Relaxed structures from a DFT study of these cases:
- a 2-atom Ir cluster on bare bixbyite In2O3(111)
- a single Ir adatom on bare bixbyite In2O3(111)
- a 3-atom Ir cluster on bare bixbyite In2O3(111)

They can include metastable forms and reference structures, such as a clean host or a free molecule. Learned potentials proposed many of the starting structures, and made any amorphous part.

A slab (In48IrO72, net moment 2 μB), relaxed in r2SCAN+rVV10 with the first 40 atoms held:
121
Lattice="14.3236 0 0 -7.1618 12.4046 0 0 0 26.4" pbc="T T F"
O -0.072 6.263 2
O 1.769 9.211 2
O -1.705 9.331 2
O 3.417 6.01 2.369
O -3.668 6.436 2.369
O 0.243 12.359 2.369
O 10.505 0.03 2.508
O 8.788 2.981 2.468
O 1.933 3.287 2.508
O 5.347 3.3 2.468
O 7.343 6.12 2.468
O 9.04 9.083 2.508
In -0.002 8.268 2.784
In 6.966 1.944 2.857
In 9.152 5.06 2.857
In 5.36 5.396 2.857
In -1.804 5.543 2.966
In 3.259 8.071 2.966
In -1.462 11.191 2.966
In 10.611 2.016 3.105
In 3.6 2.203 3.105
In 1.517 5.307 3.093
In 7.267 8.181 3.105
In -3.327 8.433 3.093
In 1.802 11.065 3.093
In 0.326 2.225 3.333
In -5.4 11.005 3.333
In 5.067 11.574 3.333
O 1.904 0.682 3.372
O 12.776 1.308 3.372
O 6.798 10.41 3.372
O 5.116 0.781 3.595
O 11.084 4.04 3.595
O 5.277 7.579 3.595
O -0.347 4.232 3.854
O 3.665 9.989 3.854
O -3.326 10.585 3.854
O 1.596 7.308 4.069
O -1.633 7.364 4.069
O 0.03 10.133 4.069
O 5.44 5.032 4.948
O 7.217 2.191 4.953
O 8.797 5.164 4.952
O 10.506 1.818 5.236
O 3.475 2.387 5.232
O 7.483 8.207 5.238
O 1.93 4.868 5.383
O -3.91 8.293 5.361
O 1.985 11.644 5.393
O 0.3 1.98 5.469
O -5.609 11.156 5.501
O 5.278 11.666 5.465
In 5.348 1.286 5.75
In 10.519 3.992 5.748
In 5.596 7.088 5.719
In 2.053 0.853 5.817
In 12.565 1.364 5.788
In 6.844 10.213 5.76
In 7.151 4.134 5.946
In 0.012 4.118 5.991
In -3.567 10.334 5.964
In 3.58 10.373 5.99
In 1.744 6.92 6.126
In -2.041 7.43 6.123
In 0.312 10.451 6.121
In 8.701 1.15 6.193
In 3.792 4.276 6.187
In 8.973 6.976 6.176
O -0.3 6.251 6.505
O 1.933 9.024 6.535
O 5.163 9.005 6.525
O -1.557 9.528 6.478
O -1.939 3.396 6.585
O -3.277 12.389 6.6
O 6.809 0.056 6.716
O 10.839 5.876 6.719
O 3.809 6.456 6.729
O 5.521 3.112 6.985
O 8.835 3.234 6.968
O 7.085 6.074 6.983
O 12.701 0.89 7.828
O 1.642 1.045 7.9
O 7.027 10.504 7.892
O -3.823 10.081 8.068
O 0.31 3.94 8.155
O 9.019 0.642 8.318
O 3.254 4.222 8.333
O 9.184 7.498 8.326
O 3.694 10.696 8.263
O -1.909 7.581 8.546
In -0.322 6.027 8.641
O 1.546 6.95 8.575
In -1.753 9.649 8.613
O 0.378 10.262 8.579
In 2.095 9.104 8.67
In 5.349 9.341 8.658
In 7.052 0.067 8.849
In -1.625 3.027 8.806
In 10.709 6.094 8.845
In -3.783 12.253 8.836
In 3.679 6.214 8.859
In -7.073 12.373 8.868
In 11.004 0.32 9.012
In 8.653 9.46 8.96
In 1.891 2.811 9.108
In 8.853 2.952 9.064
In 5.199 3.208 9.084
In 7.335 6.31 9.083
O 10.779 2.401 9.411
O 6.971 2.127 9.497
O -1.954 5.029 9.457
O 8.948 5.022 9.502
O 5.523 5.282 9.492
O 3.799 8.192 9.483
O -1.869 11.558 9.461
O 3.735 1.813 9.567
O 6.921 8.313 9.582
O -5.451 11.336 9.842
O 12.409 0.119 10.587
Ir -0.619 1.516 10.795
O 0.79 2.719 10.891

A slab (In48IrO72, net moment 2 μB), relaxed in r2SCAN+rVV10 with the first 40 atoms held:
121
Lattice="14.3236 0 0 -7.1618 12.4046 0 0 0 26.4" pbc="T T F"
O -0.072 6.263 2
O 1.769 9.211 2
O -1.705 9.331 2
O 3.417 6.01 2.369
O -3.668 6.436 2.369
O 0.243 12.359 2.369
O 10.505 0.03 2.508
O 8.788 2.981 2.468
O 1.933 3.287 2.508
O 5.347 3.3 2.468
O 7.343 6.12 2.468
O 9.04 9.083 2.508
In -0.002 8.268 2.784
In 6.966 1.944 2.857
In 9.152 5.06 2.857
In 5.36 5.396 2.857
In -1.804 5.543 2.966
In 3.259 8.071 2.966
In -1.462 11.191 2.966
In 10.611 2.016 3.105
In 3.6 2.203 3.105
In 1.517 5.307 3.093
In 7.267 8.181 3.105
In -3.327 8.433 3.093
In 1.802 11.065 3.093
In 0.326 2.225 3.333
In -5.4 11.005 3.333
In 5.067 11.574 3.333
O 1.904 0.682 3.372
O 12.776 1.308 3.372
O 6.798 10.41 3.372
O 5.116 0.781 3.595
O 11.084 4.04 3.595
O 5.277 7.579 3.595
O -0.347 4.232 3.854
O 3.665 9.989 3.854
O -3.326 10.585 3.854
O 1.596 7.308 4.069
O -1.633 7.364 4.069
O 0.03 10.133 4.069
O 7.239 2.195 4.952
O 5.45 5.04 4.955
O 8.816 5.155 4.957
O 10.517 1.815 5.234
O 3.47 2.375 5.241
O 7.49 8.192 5.237
O 1.927 4.87 5.368
O -3.919 8.305 5.4
O 1.977 11.641 5.387
O 0.299 1.967 5.502
O -5.585 11.143 5.468
O 5.291 11.674 5.471
In 5.384 1.302 5.722
In 5.601 7.112 5.749
In 2.053 0.822 5.766
In 12.554 1.35 5.828
In 10.533 3.989 5.753
In 6.854 10.2 5.789
In -0.008 4.147 5.968
In 7.165 4.128 5.952
In -3.614 10.32 5.994
In 3.581 10.355 5.993
In 1.743 6.922 6.122
In -2.049 7.447 6.12
In 0.289 10.456 6.124
In 8.722 1.146 6.19
In 3.791 4.282 6.178
In 8.972 6.962 6.196
O -0.315 6.294 6.484
O 1.887 9.018 6.51
O -1.622 9.562 6.542
O -3.22 12.37 6.527
O -1.932 3.374 6.601
O 5.183 9.026 6.584
O 6.825 0.067 6.732
O 10.868 5.873 6.717
O 3.807 6.45 6.717
O 5.516 3.102 6.981
O 8.865 3.223 6.985
O 7.104 6.041 6.971
O 7.186 10.555 7.827
O 1.715 0.833 7.896
O 12.604 0.899 7.909
O 0.341 4.05 8.076
O 3.586 10.703 8.156
O 9.04 0.707 8.336
O 3.236 4.205 8.331
O 9.249 7.498 8.323
O -3.951 10.257 8.277
In -0.323 6.06 8.623
O 1.544 6.961 8.563
O -1.919 7.602 8.601
In 2.097 9.112 8.65
O 0.366 10.266 8.597
In -1.772 9.665 8.68
In -3.602 12.37 8.665
In -1.555 2.994 8.844
In 3.687 6.227 8.847
In 5.349 9.485 8.803
In -0.004 0.086 8.881
In 7.104 0.078 8.864
In 10.736 6.077 8.853
In 1.806 2.763 8.968
In 8.537 9.386 9.017
In 10.945 0.227 9.113
In 8.947 2.897 9.087
In 5.193 3.204 9.085
In 7.344 6.206 9.069
O 6.86 8.151 9.441
O 6.986 2.143 9.493
O -1.92 5.001 9.457
O 8.995 4.974 9.496
O 5.502 5.248 9.5
O 3.784 8.198 9.451
O -1.834 11.601 9.483
O 3.668 1.841 9.586
O 10.886 2.322 9.573
O 0.076 2.009 9.851
O 7.98 10.794 10.52
Ir 6.095 11.129 10.795
O 4.338 11.698 10.914

A slab (In48IrO72, net moment 1.7 μB), relaxed in PBEsol with the first 40 atoms held:
121
Lattice="14.3236 0 0 -7.1618 12.4046 0 0 0 26.4" pbc="T T F"
O -0.072 6.263 2
O 1.769 9.211 2
O -1.705 9.331 2
O 3.417 6.01 2.369
O -3.668 6.436 2.369
O 0.243 12.359 2.369
O 10.505 0.03 2.508
O 8.788 2.981 2.468
O 1.933 3.287 2.508
O 5.347 3.3 2.468
O 7.343 6.12 2.468
O 9.04 9.083 2.508
In -0.002 8.268 2.784
In 6.966 1.944 2.857
In 9.152 5.06 2.857
In 5.36 5.396 2.857
In -1.804 5.543 2.966
In 3.259 8.071 2.966
In -1.462 11.191 2.966
In 10.611 2.016 3.105
In 3.6 2.203 3.105
In 1.517 5.307 3.093
In 7.267 8.181 3.105
In -3.327 8.433 3.093
In 1.802 11.065 3.093
In 0.326 2.225 3.333
In -5.4 11.005 3.333
In 5.067 11.574 3.333
O 1.904 0.682 3.372
O 12.776 1.308 3.372
O 6.798 10.41 3.372
O 5.116 0.781 3.595
O 11.084 4.04 3.595
O 5.277 7.579 3.595
O -0.347 4.232 3.854
O 3.665 9.989 3.854
O -3.326 10.585 3.854
O 1.596 7.308 4.069
O -1.633 7.364 4.069
O 0.03 10.133 4.069
O 7.235 2.191 4.962
O 5.445 5.044 4.965
O 8.818 5.152 4.966
O 10.515 1.817 5.239
O 3.471 2.371 5.248
O 7.485 8.191 5.246
O 1.926 4.872 5.383
O -3.92 8.304 5.414
O 1.979 11.638 5.408
O 0.295 1.97 5.507
O -5.582 11.144 5.477
O 5.296 11.669 5.482
In 5.381 1.303 5.73
In 2.048 0.824 5.781
In 12.55 1.352 5.83
In 10.529 3.988 5.76
In 5.6 7.114 5.759
In 6.863 10.199 5.818
In -0.01 4.148 5.98
In 7.161 4.126 5.961
In -3.612 10.318 6.004
In 3.586 10.355 6.011
In 1.745 6.924 6.132
In -2.05 7.442 6.128
In 0.287 10.455 6.133
In 8.719 1.146 6.208
In 3.79 4.281 6.199
In 8.971 6.957 6.213
O -0.312 6.297 6.504
O 1.89 9.021 6.531
O -3.225 12.369 6.548
O -1.935 3.374 6.614
O 5.191 9.032 6.617
O -1.625 9.558 6.563
O 10.867 5.871 6.738
O 3.807 6.45 6.742
O 6.823 0.067 6.751
O 5.51 3.102 7.001
O 8.862 3.218 7.003
O 7.104 6.037 6.985
O 1.708 0.834 7.925
O 12.587 0.906 7.925
O 7.207 10.551 7.875
O 0.331 4.049 8.099
O 3.594 10.702 8.203
O -3.954 10.253 8.319
O 9.03 0.712 8.37
O 3.234 4.204 8.364
O 9.244 7.474 8.35
In -0.324 6.065 8.646
O 1.548 6.961 8.593
O -1.922 7.596 8.634
O 0.36 10.265 8.628
In 2.092 9.108 8.675
In -1.775 9.662 8.706
In -3.597 12.373 8.685
In 5.351 9.475 8.847
In -0.035 0.105 8.893
In 7.089 0.078 8.888
In -1.565 3.005 8.867
In 10.738 6.064 8.879
In 3.69 6.231 8.877
In 1.798 2.762 9.002
In 10.936 0.233 9.144
In 8.938 2.894 9.113
In 5.184 3.201 9.112
In 7.342 6.185 9.089
In 8.545 9.353 9.057
O 6.976 2.14 9.531
O -1.914 5.006 9.512
O 8.996 4.965 9.543
O 5.496 5.243 9.546
O 6.855 8.129 9.476
O 3.774 8.2 9.512
O -1.839 11.595 9.533
O 3.656 1.837 9.633
O 10.882 2.319 9.623
O 0.063 2.015 9.89
O 7.973 10.575 10.732
Ir 6.183 11.1 10.838
O 4.462 11.748 10.937

A slab (In48IrO72, net moment 1.8 μB), relaxed in rev-vdW-DF2 with the first 40 atoms held:
121
Lattice="14.3236 0 0 -7.1618 12.4046 0 0 0 26.4" pbc="T T F"
O -0.072 6.263 2
O 1.769 9.211 2
O -1.705 9.331 2
O 3.417 6.01 2.369
O -3.668 6.436 2.369
O 0.243 12.359 2.369
O 10.505 0.03 2.508
O 8.788 2.981 2.468
O 1.933 3.287 2.508
O 5.347 3.3 2.468
O 7.343 6.12 2.468
O 9.04 9.083 2.508
In -0.002 8.268 2.784
In 6.966 1.944 2.857
In 9.152 5.06 2.857
In 5.36 5.396 2.857
In -1.804 5.543 2.966
In 3.259 8.071 2.966
In -1.462 11.191 2.966
In 10.611 2.016 3.105
In 3.6 2.203 3.105
In 1.517 5.307 3.093
In 7.267 8.181 3.105
In -3.327 8.433 3.093
In 1.802 11.065 3.093
In 0.326 2.225 3.333
In -5.4 11.005 3.333
In 5.067 11.574 3.333
O 1.904 0.682 3.372
O 12.776 1.308 3.372
O 6.798 10.41 3.372
O 5.116 0.781 3.595
O 11.084 4.04 3.595
O 5.277 7.579 3.595
O -0.347 4.232 3.854
O 3.665 9.989 3.854
O -3.326 10.585 3.854
O 1.596 7.308 4.069
O -1.633 7.364 4.069
O 0.03 10.133 4.069
O 7.241 2.189 4.982
O 5.441 5.038 4.986
O 8.814 5.158 4.987
O 10.513 1.818 5.258
O 3.473 2.372 5.266
O 7.484 8.19 5.265
O 1.927 4.871 5.405
O -3.92 8.304 5.433
O 1.981 11.638 5.43
O 0.287 1.969 5.53
O -5.583 11.148 5.502
O 5.301 11.666 5.507
In 2.043 0.834 5.833
In 5.386 1.294 5.76
In 10.531 3.996 5.788
In 5.592 7.11 5.787
In 12.544 1.343 5.891
In 6.873 10.198 5.876
In -0.014 4.148 6.012
In 7.161 4.125 6.007
In -3.607 10.322 6.034
In 3.587 10.35 6.043
In 1.751 6.932 6.148
In -2.043 7.436 6.145
In 0.278 10.453 6.15
In 3.787 4.273 6.248
In 8.725 1.146 6.256
In 8.967 6.964 6.259
O -0.304 6.303 6.559
O 1.882 9.023 6.591
O -1.618 9.549 6.619
O -3.226 12.373 6.603
O -1.941 3.376 6.665
O 5.19 9.025 6.664
O 6.823 0.06 6.811
O 10.872 5.873 6.796
O 3.803 6.452 6.803
O 5.514 3.09 7.064
O 8.868 3.227 7.066
O 7.092 6.038 7.05
O 7.21 10.545 7.949
O 1.696 0.85 7.987
O 12.584 0.902 7.998
O 0.323 4.038 8.149
O 3.606 10.701 8.256
O 9.04 0.71 8.42
O 3.234 4.194 8.418
O 9.243 7.485 8.399
O -3.952 10.256 8.364
In -0.316 6.062 8.729
O 1.553 6.961 8.684
O -1.919 7.592 8.722
O 0.36 10.268 8.727
In 2.091 9.113 8.764
In -1.775 9.656 8.793
In -3.606 12.376 8.764
In 5.362 9.479 8.923
In -0.032 0.102 8.987
In 7.099 0.068 8.973
In -1.572 3.003 8.953
In 10.741 6.079 8.961
In 3.679 6.227 8.962
In 1.792 2.777 9.104
In 10.93 0.222 9.237
In 8.942 2.901 9.195
In 5.186 3.189 9.197
In 7.333 6.187 9.172
In 8.566 9.357 9.157
O 6.984 2.132 9.633
O -1.913 5.003 9.607
O 8.998 4.975 9.639
O 5.488 5.237 9.644
O 6.862 8.135 9.591
O 3.785 8.206 9.604
O -1.847 11.598 9.625
O 3.648 1.834 9.745
O 10.88 2.313 9.738
O 0.056 2.02 10.003
O 8.019 10.607 10.826
Ir 6.199 11.097 10.953
O 4.454 11.722 11.037

A slab (In48Ir2O72), relaxed in r2SCAN+rVV10 with the first 40 atoms held:
122
Lattice="14.3236 0 0 -7.1618 12.4046 0 0 0 26.4" pbc="T T F"
O -0.072 6.263 2
O 1.769 9.211 2
O -1.705 9.331 2
O 3.417 6.01 2.369
O -3.668 6.436 2.369
O 0.243 12.359 2.369
O 10.505 0.03 2.508
O 8.788 2.981 2.468
O 1.933 3.287 2.508
O 5.347 3.3 2.468
O 7.343 6.12 2.468
O 9.04 9.083 2.508
In -0.002 8.268 2.784
In 6.966 1.944 2.857
In 9.152 5.06 2.857
In 5.36 5.396 2.857
In -1.804 5.543 2.966
In 3.259 8.071 2.966
In -1.462 11.191 2.966
In 10.611 2.016 3.105
In 3.6 2.203 3.105
In 1.517 5.307 3.093
In 7.267 8.181 3.105
In -3.327 8.433 3.093
In 1.802 11.065 3.093
In 0.326 2.225 3.333
In -5.4 11.005 3.333
In 5.067 11.574 3.333
O 1.904 0.682 3.372
O 12.776 1.308 3.372
O 6.798 10.41 3.372
O 5.116 0.781 3.595
O 11.084 4.04 3.595
O 5.277 7.579 3.595
O -0.347 4.232 3.854
O 3.665 9.989 3.854
O -3.326 10.585 3.854
O 1.596 7.308 4.069
O -1.633 7.364 4.069
O 0.03 10.133 4.069
O 5.447 5.031 4.944
O 7.231 2.194 4.968
O 8.791 5.142 4.957
O 10.513 1.832 5.236
O 3.47 2.373 5.23
O 7.481 8.21 5.217
O 1.929 4.863 5.349
O -3.904 8.287 5.355
O 1.988 11.662 5.382
O 0.289 1.977 5.484
O -5.586 11.131 5.46
O 5.283 11.678 5.474
In 5.58 7.12 5.733
In 2.05 0.813 5.816
In 5.364 1.284 5.761
In 12.554 1.346 5.83
In 10.516 3.99 5.766
In 6.858 10.213 5.811
In 7.156 4.131 5.988
In 0.006 4.15 5.967
In -3.567 10.324 5.971
In 3.573 10.33 5.965
In 1.733 6.909 6.114
In -2.048 7.425 6.145
In 0.313 10.467 6.118
In 8.737 1.163 6.237
In 3.79 4.272 6.167
In 8.95 6.983 6.152
O -0.307 6.258 6.514
O 1.875 9 6.465
O -1.554 9.537 6.474
O -1.92 3.392 6.576
O 5.18 9.029 6.568
O -3.237 12.371 6.574
O 6.863 0.081 6.747
O 10.812 5.87 6.723
O 3.796 6.441 6.693
O 5.511 3.112 6.985
O 8.87 3.23 7.041
O 7.044 6.086 6.955
O 1.614 0.865 7.858
O 12.498 0.965 7.934
O 7.15 10.531 7.852
O 0.334 4.063 8.113
O -3.811 10.072 8.089
O 3.475 10.634 8.087
O 3.194 4.189 8.298
O 9.135 7.545 8.251
O 9.116 0.787 8.406
O 1.595 6.964 8.501
O -1.886 7.55 8.499
In 2.096 9.075 8.61
In -1.738 9.644 8.612
O 0.391 10.273 8.58
In -1.402 2.875 8.726
In -0.269 6.096 8.695
In 10.496 6.079 8.84
In 3.654 6.226 8.825
In 5.368 9.552 8.821
In -3.812 12.212 8.84
In 7.09 0.081 8.873
In 1.82 2.688 8.961
In 8.636 9.479 8.969
In 11.002 0.006 9.112
In 5.13 3.195 9.08
In 7.172 6.384 9.06
In 8.844 2.957 9.193
In 7.183 12.33 9.182
O 8.677 5.041 9.394
O 3.824 8.212 9.424
O -1.856 11.569 9.427
O 6.913 2.124 9.476
O 5.422 5.273 9.495
O 3.658 1.799 9.572
O 6.911 8.345 9.618
O 0.108 1.921 9.899
O -5.424 11.314 9.945
O 5.459 11.354 9.931
Ir -2.188 4.775 10.334
Ir 10.999 2.831 10.833
O -0.757 5.771 10.849
O 10.563 1.077 10.9

A slab (In48Ir2O72), relaxed in r2SCAN+rVV10 with the first 40 atoms held:
122
Lattice="14.3236 0 0 -7.1618 12.4046 0 0 0 26.4" pbc="T T F"
O -0.072 6.263 2
O 1.769 9.211 2
O -1.705 9.331 2
O 3.417 6.01 2.369
O -3.668 6.436 2.369
O 0.243 12.359 2.369
O 10.505 0.03 2.508
O 8.788 2.981 2.468
O 1.933 3.287 2.508
O 5.347 3.3 2.468
O 7.343 6.12 2.468
O 9.04 9.083 2.508
In -0.002 8.268 2.784
In 6.966 1.944 2.857
In 9.152 5.06 2.857
In 5.36 5.396 2.857
In -1.804 5.543 2.966
In 3.259 8.071 2.966
In -1.462 11.191 2.966
In 10.611 2.016 3.105
In 3.6 2.203 3.105
In 1.517 5.307 3.093
In 7.267 8.181 3.105
In -3.327 8.433 3.093
In 1.802 11.065 3.093
In 0.326 2.225 3.333
In -5.4 11.005 3.333
In 5.067 11.574 3.333
O 1.904 0.682 3.372
O 12.776 1.308 3.372
O 6.798 10.41 3.372
O 5.116 0.781 3.595
O 11.084 4.04 3.595
O 5.277 7.579 3.595
O -0.347 4.232 3.854
O 3.665 9.989 3.854
O -3.326 10.585 3.854
O 1.596 7.308 4.069
O -1.633 7.364 4.069
O 0.03 10.133 4.069
O 7.209 2.19 4.957
O 5.453 5.062 4.981
O 8.809 5.158 4.964
O 10.526 1.823 5.234
O 3.485 2.372 5.235
O 1.944 4.874 5.347
O 7.467 8.176 5.256
O 1.966 11.646 5.332
O -3.93 8.287 5.382
O 0.323 2.007 5.462
O -5.598 11.132 5.457
O 5.29 11.695 5.462
In 2.044 0.819 5.824
In 5.351 1.274 5.774
In 12.593 1.389 5.811
In 10.521 4 5.767
In 5.58 7.119 5.821
In 6.85 10.216 5.803
In 3.572 10.364 5.944
In 7.157 4.112 5.978
In 0.019 4.155 5.973
In -3.595 10.324 5.978
In 1.764 6.926 6.098
In -2.046 7.444 6.115
In 0.311 10.442 6.116
In 8.718 1.139 6.174
In 3.803 4.259 6.188
In 8.953 6.973 6.217
O -0.278 6.322 6.502
O 1.899 9.002 6.513
O -1.572 9.526 6.487
O -1.925 3.454 6.563
O 5.167 9.059 6.57
O -3.26 12.355 6.578
O 6.838 0.039 6.707
O 10.827 5.918 6.746
O 3.765 6.44 6.771
O 5.535 3.087 7.041
O 8.861 3.213 6.98
O 7.122 6.018 7.031
O 12.763 1.023 7.849
O 1.611 0.881 7.864
O 7.158 10.572 7.85
O 3.474 10.798 8.03
O 0.383 4.077 8.086
O -3.877 10.037 8.098
O 9.084 0.691 8.291
O 3.236 4.107 8.269
O 9.086 7.482 8.497
In -0.296 6.07 8.633
O -1.911 7.587 8.582
In 2.162 9.16 8.65
In -1.777 9.656 8.619
O 0.38 10.247 8.583
O 1.557 7.038 8.671
In 7.101 0.006 8.841
In 5.323 9.915 8.772
In -3.852 12.183 8.844
In -1.492 3.011 8.852
In 3.463 6.078 8.917
In 10.79 6.092 8.871
In 11.072 0.315 8.952
In 1.814 2.695 8.972
In 8.563 9.494 9.041
In 8.965 2.816 9.084
In 7.512 6.085 9.136
In 0.023 0.07 9.184
In 5.188 3.034 9.188
O 9.181 4.879 9.444
O -1.884 11.556 9.416
O 7.045 1.995 9.499
O -1.865 5.014 9.477
O 3.629 1.727 9.571
O 10.932 2.325 9.562
O 3.923 8.601 9.648
O 6.668 8.67 9.857
O 0.087 2.061 9.953
O -5.484 11.343 9.964
O 5.387 11.665 9.957
Ir 5.388 7.139 10.144
Ir 5.698 4.983 10.935
O 5.901 4.198 12.43

A slab (In48Ir2O72), relaxed in r2SCAN+rVV10 with the first 40 atoms held:
122
Lattice="14.3236 0 0 -7.1618 12.4046 0 0 0 26.4" pbc="T T F"
O -0.072 6.263 2
O 1.769 9.211 2
O -1.705 9.331 2
O 3.417 6.01 2.369
O -3.668 6.436 2.369
O 0.243 12.359 2.369
O 10.505 0.03 2.508
O 8.788 2.981 2.468
O 1.933 3.287 2.508
O 5.347 3.3 2.468
O 7.343 6.12 2.468
O 9.04 9.083 2.508
In -0.002 8.268 2.784
In 6.966 1.944 2.857
In 9.152 5.06 2.857
In 5.36 5.396 2.857
In -1.804 5.543 2.966
In 3.259 8.071 2.966
In -1.462 11.191 2.966
In 10.611 2.016 3.105
In 3.6 2.203 3.105
In 1.517 5.307 3.093
In 7.267 8.181 3.105
In -3.327 8.433 3.093
In 1.802 11.065 3.093
In 0.326 2.225 3.333
In -5.4 11.005 3.333
In 5.067 11.574 3.333
O 1.904 0.682 3.372
O 12.776 1.308 3.372
O 6.798 10.41 3.372
O 5.116 0.781 3.595
O 11.084 4.04 3.595
O 5.277 7.579 3.595
O -0.347 4.232 3.854
O 3.665 9.989 3.854
O -3.326 10.585 3.854
O 1.596 7.308 4.069
O -1.633 7.364 4.069
O 0.03 10.133 4.069
O 7.231 2.199 4.943
O 5.454 5.046 4.96
O 8.803 5.159 4.963
O 10.527 1.819 5.232
O 3.465 2.374 5.223
O 7.469 8.193 5.237
O 1.939 4.883 5.366
O -3.933 8.296 5.37
O 1.975 11.642 5.353
O 0.312 2.002 5.465
O -5.597 11.144 5.467
O 5.292 11.669 5.481
In 5.353 1.269 5.737
In 2.044 0.831 5.821
In 12.587 1.372 5.817
In 10.525 4.003 5.762
In 5.597 7.111 5.775
In 6.873 10.207 5.822
In 7.158 4.126 5.978
In 0.003 4.157 5.975
In -3.591 10.33 5.973
In 3.556 10.336 5.96
In 1.763 6.917 6.146
In -2.06 7.442 6.116
In 0.294 10.452 6.114
In 8.72 1.145 6.168
In 3.797 4.259 6.173
In 8.949 6.985 6.213
O -0.309 6.302 6.485
O 1.884 9.006 6.51
O -1.588 9.53 6.47
O -1.934 3.422 6.571
O 5.175 9.047 6.582
O -3.258 12.37 6.578
O 6.837 0.068 6.695
O 10.827 5.904 6.737
O 3.828 6.43 6.769
O 5.523 3.057 6.961
O 8.863 3.212 6.981
O 7.091 6.057 7.012
O 1.625 0.913 7.867
O 12.742 0.975 7.858
O 7.225 10.432 7.904
O 0.347 4.072 8.094
O -3.832 10.087 8.105
O 3.471 10.654 8.103
O 9.085 0.671 8.303
O 3.231 4.128 8.28
O 9.088 7.504 8.362
O 0.31 10.303 8.493
In -0.318 6.082 8.623
O 1.567 7.017 8.555
O -1.932 7.606 8.584
In -1.779 9.682 8.613
In 2.007 9.138 8.681
In 5.353 9.795 8.714
In 7.087 0.046 8.828
In -1.518 3.001 8.842
In -3.827 12.249 8.845
In 3.795 6.038 8.898
In 10.71 6.11 8.868
In 11.062 0.245 8.972
In 1.79 2.731 8.98
In 8.977 2.85 9.077
In 5.201 3.017 9.068
In 7.357 6.166 9.144
In 8.74 9.493 9.126
In 0.033 0.048 9.168
O -1.93 5.017 9.428
O 5.639 4.994 9.418
O -1.882 11.604 9.431
O 7.038 2.053 9.497
O 9.034 4.929 9.461
O 3.634 1.798 9.62
O 10.919 2.282 9.571
O 0.064 2.043 9.944
O 5.413 11.567 9.908
O -5.443 11.408 9.961
Ir 4.162 8.071 10.446
Ir 6.457 8.246 10.589
O 2.707 9.128 10.729
O 8.235 8.196 10.947

A slab (In48Ir2O72), relaxed in r2SCAN+rVV10 with the first 40 atoms held:
122
Lattice="14.3236 0 0 -7.1618 12.4046 0 0 0 26.4" pbc="T T F"
O -0.072 6.263 2
O 1.769 9.211 2
O -1.705 9.331 2
O 3.417 6.01 2.369
O -3.668 6.436 2.369
O 0.243 12.359 2.369
O 10.505 0.03 2.508
O 8.788 2.981 2.468
O 1.933 3.287 2.508
O 5.347 3.3 2.468
O 7.343 6.12 2.468
O 9.04 9.083 2.508
In -0.002 8.268 2.784
In 6.966 1.944 2.857
In 9.152 5.06 2.857
In 5.36 5.396 2.857
In -1.804 5.543 2.966
In 3.259 8.071 2.966
In -1.462 11.191 2.966
In 10.611 2.016 3.105
In 3.6 2.203 3.105
In 1.517 5.307 3.093
In 7.267 8.181 3.105
In -3.327 8.433 3.093
In 1.802 11.065 3.093
In 0.326 2.225 3.333
In -5.4 11.005 3.333
In 5.067 11.574 3.333
O 1.904 0.682 3.372
O 12.776 1.308 3.372
O 6.798 10.41 3.372
O 5.116 0.781 3.595
O 11.084 4.04 3.595
O 5.277 7.579 3.595
O -0.347 4.232 3.854
O 3.665 9.989 3.854
O -3.326 10.585 3.854
O 1.596 7.308 4.069
O -1.633 7.364 4.069
O 0.03 10.133 4.069
O 5.448 5.038 4.944
O 7.226 2.196 4.964
O 8.802 5.153 4.96
O 10.521 1.836 5.237
O 3.471 2.375 5.233
O 7.483 8.212 5.223
O 1.93 4.869 5.353
O -3.905 8.28 5.366
O 1.986 11.659 5.37
O 0.295 1.983 5.482
O -5.587 11.128 5.465
O 5.285 11.675 5.467
In 5.581 7.129 5.737
In 2.053 0.813 5.818
In 5.364 1.284 5.762
In 12.563 1.344 5.822
In 10.519 3.997 5.775
In 6.856 10.215 5.823
In 7.154 4.139 5.979
In 0.009 4.152 5.961
In -3.566 10.319 5.975
In 3.577 10.345 5.974
In 1.74 6.92 6.115
In -2.055 7.415 6.145
In 0.31 10.463 6.116
In 8.734 1.158 6.214
In 3.791 4.276 6.169
In 8.948 6.983 6.173
O -0.307 6.266 6.512
O 1.882 9.011 6.472
O -1.552 9.516 6.487
O -1.917 3.395 6.583
O 5.177 9.036 6.577
O -3.235 12.364 6.571
O 6.859 0.072 6.739
O 3.799 6.445 6.696
O 10.813 5.871 6.768
O 5.509 3.119 6.982
O 8.861 3.231 7.013
O 7.045 6.089 6.962
O 1.633 0.877 7.858
O 12.579 0.928 7.905
O 7.136 10.537 7.868
O 0.329 4.067 8.104
O -3.812 10.063 8.095
O 3.487 10.674 8.106
O 3.199 4.198 8.305
O 9.118 7.538 8.281
O 9.114 0.777 8.361
O 1.602 6.979 8.497
O -1.872 7.534 8.558
In 2.108 9.099 8.616
In -1.739 9.634 8.626
O 0.389 10.271 8.59
In -1.359 2.868 8.713
In -0.255 6.093 8.683
In 3.656 6.239 8.829
In 5.357 9.59 8.847
In -3.807 12.214 8.844
In 7.097 0.069 8.869
In 10.493 6.096 8.898
In 1.841 2.697 8.973
In 8.629 9.484 8.981
In 11.009 0.083 9.127
In 8.824 2.942 9.147
In 5.14 3.2 9.078
In 7.174 6.387 9.069
In 7.184 12.348 9.17
O 8.667 5.018 9.417
O 3.826 8.228 9.434
O -1.855 11.563 9.431
O 6.912 2.112 9.466
O 5.42 5.279 9.498
O 3.677 1.802 9.573
O 6.899 8.354 9.622
O 0.147 1.929 9.909
O -5.427 11.323 9.946
O 5.436 11.41 9.963
Ir -2.251 4.761 10.442
Ir 11.075 2.689 10.597
O -0.611 5.492 10.737
O 10.138 1.171 10.939
